Relaxed crystal structures

Ta(BF4)F4 (I-42m), relaxed in r2SCAN+rVV10:
{"group": "I-42m", "cell": {"a": 4.897, "c": 9.945}, "sites": [["Ta", "2a", 0, 0, 0], ["B", "2b", 0, 0, 0.5], ["F", "8i", 0.1686, 0.1686, 0.4195], ["F", "8i", 0.1794, 0.1794, 0.1361]]}

Ta(BF4)F4 (C2/m), relaxed in r2SCAN+rVV10:
{"group": "C2/m", "cell": {"a": 9.436, "b": 12.972, "c": 4.848, "beta": 103.9}, "sites": [["Ta", "4g", 0, 0.2125, 0], ["B", "4i", 0.2156, 0, 0.99], ["F", "4i", 0.2443, 0, 0.2721], ["F", "4i", 0.3239, 0, 0.8591], ["F", "8j", 0.1148, 0.0888, 0.879], ["F", "8j", 0.1193, 0.3038, 0.8772], ["F", "8j", 0.1215, 0.1877, 0.3565]]}

Ta(BF4)F4 (C2/m), relaxed in r2SCAN+rVV10:
{"group": "C2/m", "cell": {"a": 12.688, "b": 22.774, "c": 4.852, "beta": 130.68}, "sites": [["Ta", "4g", 0, 0.1268, 0], ["Ta", "4i", 0.2538, 0, 0.0855], ["B", "8j", 0.3688, 0.1888, 0.4436], ["F", "8j", 0.1167, 0.0603, 0.0333], ["F", "8j", 0.3605, 0.06, 0.1355], ["F", "8j", 0.1117, 0.1798, 0.0071], ["F", "8j", 0.1174, 0.1171, 0.503], ["F", "4i", 0.3317, 0, 0.5706], ["F", "4i", 0.12, 0, 0.5798], ["F", "8j", 0.3696, 0.1851, 0.173], ["F", "8j", 0.3668, 0.141, 0.5912], ["F", "8j", 0.3739, 0.2409, 0.5675]]}

Ta(BF4)F4 (P21), relaxed in r2SCAN+rVV10:
{"group": "P2_1", "cell": {"a": 7.075, "b": 4.933, "c": 8.117, "beta": 92.9}, "sites": [["Ta", "2a", 0.2062, 0.25, 0.0755], ["B", "2a", 0.2295, 0.087, 0.6061], ["F", "2a", 0.0546, -0.0639, 0.9554], ["F", "2a", 0.4271, 0.0554, 0.0759], ["F", "2a", 0.2937, 0.5598, 0.1771], ["F", "2a", 0.2237, 0.3591, 0.8555], ["F", "2a", 0.1091, 0.081, 0.2565], ["F", "2a", 1.0434, 0.089, 0.5981], ["F", "2a", 0.3201, -0.1087, 0.688], ["F", "2a", 0.326, 0.2697, 0.5278]]}

Ta(BF4)F4 (P21), relaxed in r2SCAN+rVV10:
{"group": "P2_1", "cell": {"a": 4.865, "b": 5.626, "c": 9.353, "beta": 90.99}, "sites": [["Ta", "2a", 0.1847, 0.25, 0.1331], ["B", "2a", 0.2228, 0.1899, 0.5818], ["F", "2a", -0.0035, 0.0038, 0], ["F", "2a", 0.4486, 0.251, -0.0093], ["F", "2a", 0.328, 0.4912, 0.243], ["F", "2a", 0.1756, 0.2555, 0.7135], ["F", "2a", 0.3216, 0.0056, 0.2409], ["F", "2a", 0.0487, 0.0443, 0.516], ["F", "2a", 0.1623, -0.2424, 0.7833], ["F", "2a", 0.4402, 0.2643, 0.5142]]}

Ta(BF4)F4 (P-1), relaxed in r2SCAN+rVV10:
{"group": "P-1", "cell": {"a": 4.868, "b": 5.709, "c": 9.547, "alpha": 95.41, "beta": 105.29, "gamma": 90.11}, "sites": [["Ta", "2i", 0.2474, 0.2713, 0.135], ["B", "2i", 0.9918, 0.7607, 0.4179], ["F", "1a", 0, 0, 0], ["F", "1c", 0, 0.5, 0], ["F", "2i", 0.4417, 0.2479, 0.9903], ["F", "2i", 0.4445, 0.5279, 0.2458], ["F", "2i", 0.4379, 0.0507, 0.2478], ["F", "2i", 0.9389, 0.2891, 0.2182], ["F", "2i", 0.9621, 0.7939, 0.2809], ["F", "2i", 0.2129, 0.6499, 0.49], ["F", "2i", 0.7986, 0.8379, 0.4846]]}

Ta(BF4)F4 (P-1), relaxed in r2SCAN+rVV10:
{"group": "P-1", "cell": {"a": 4.856, "b": 11.396, "c": 9.325, "alpha": 91, "beta": 82.12, "gamma": 90.75}, "sites": [["Ta", "2i", 0.0035, 0.2573, -0.0086], ["Ta", "2i", 0.2738, 0.0112, 0.2599], ["B", "2i", 0.6124, 0.4721, 0.2918], ["B", "2i", 0.1177, 0.712, 0.4625], ["F", "2i", 0.1318, 0.1239, 0.1186], ["F", "2i", 0.1271, 0.8827, 0.1256], ["F", "2i", 0.1359, 0.3652, 0.1137], ["F", "2i", 0.1338, 0.6381, 0.1259], ["F", "2i", 0.385, 0.1339, 0.3669], ["F", "2i", 0.3732, 0.8924, 0.3741], ["F", "2i", 0.6665, 0.2361, 0.113], ["F", "2i", 0.6547, 0.7672, 0.1227], ["F", "2i", 0.593, 0.0021, 0.1245], ["F", "2i", 0.9033, 0.0089, 0.3487], ["F", "2i", 0.6241, 0.5015, 0.1551], ["F", "2i", 0.409, 0.4055, 0.3529], ["F", "2i", 0.8133, 0.5064, 0.3649], ["F", "2i", 0.9193, 0.7491, 0.3925], ["F", "2i", 0.3226, 0.6493, 0.3945], ["F", "2i", 0.1098, 0.7359, 0.6015]]}

Ta(BF4)F4 (P212121), relaxed in r2SCAN+rVV10:
{"group": "P2_12_12_1", "cell": {"a": 4.869, "b": 5.638, "c": 18.601}, "sites": [["Ta", "4a", 0.1794, 0.1092, 0.1831], ["B", "4a", 0.7615, 0.5416, 0.0406], ["F", "4a", 0.9967, 0.8625, 0.2501], ["F", "4a", 0.4472, 0.1095, 0.2548], ["F", "4a", 0.3199, 0.3496, 0.1279], ["F", "4a", 0.3136, 0.8648, 0.1291], ["F", "4a", 0.829, 0.1153, 0.1417], ["F", "4a", 0.8163, 0.6134, 0.106], ["F", "4a", 0.9244, 0.3901, 0.008], ["F", "4a", 0.5381, 0.6162, 0.0072]]}

Ta(BF4)F4 (P212121), relaxed in r2SCAN:
{"group": "P2_12_12_1", "cell": {"a": 5.023, "b": 5.718, "c": 19.18}, "sites": [["Ta", "4a", 0.1695, 0.1168, 0.1851], ["B", "4a", 0.7422, 0.5446, 0.0412], ["F", "4a", 0.995, 0.8716, 0.2504], ["F", "4a", 0.4306, 0.1159, 0.2541], ["F", "4a", 0.3081, 0.3506, 0.1306], ["F", "4a", 0.2973, 0.8753, 0.1323], ["F", "4a", 0.8275, 0.1234, 0.1466], ["F", "4a", 0.8028, 0.6188, 0.1039], ["F", "4a", 0.8893, 0.3855, 0.0104], ["F", "4a", 0.5289, 0.6254, 0.0091]]}

Ta(BF4)F4 (C2/m), relaxed in r2SCAN:
{"group": "C2/m", "cell": {"a": 9.795, "b": 13.119, "c": 5.048, "beta": 103.16}, "sites": [["Ta", "4g", 0, 0.21, 0], ["B", "4i", 0.2118, 0, 0.9861], ["F", "4i", 0.2449, 0, 0.2562], ["F", "4i", 0.3119, 0, 0.848], ["F", "8j", 0.114, 0.088, 0.8881], ["F", "8j", 0.1178, 0.3004, 0.8886], ["F", "8j", 0.1121, 0.1849, 0.3435]]}
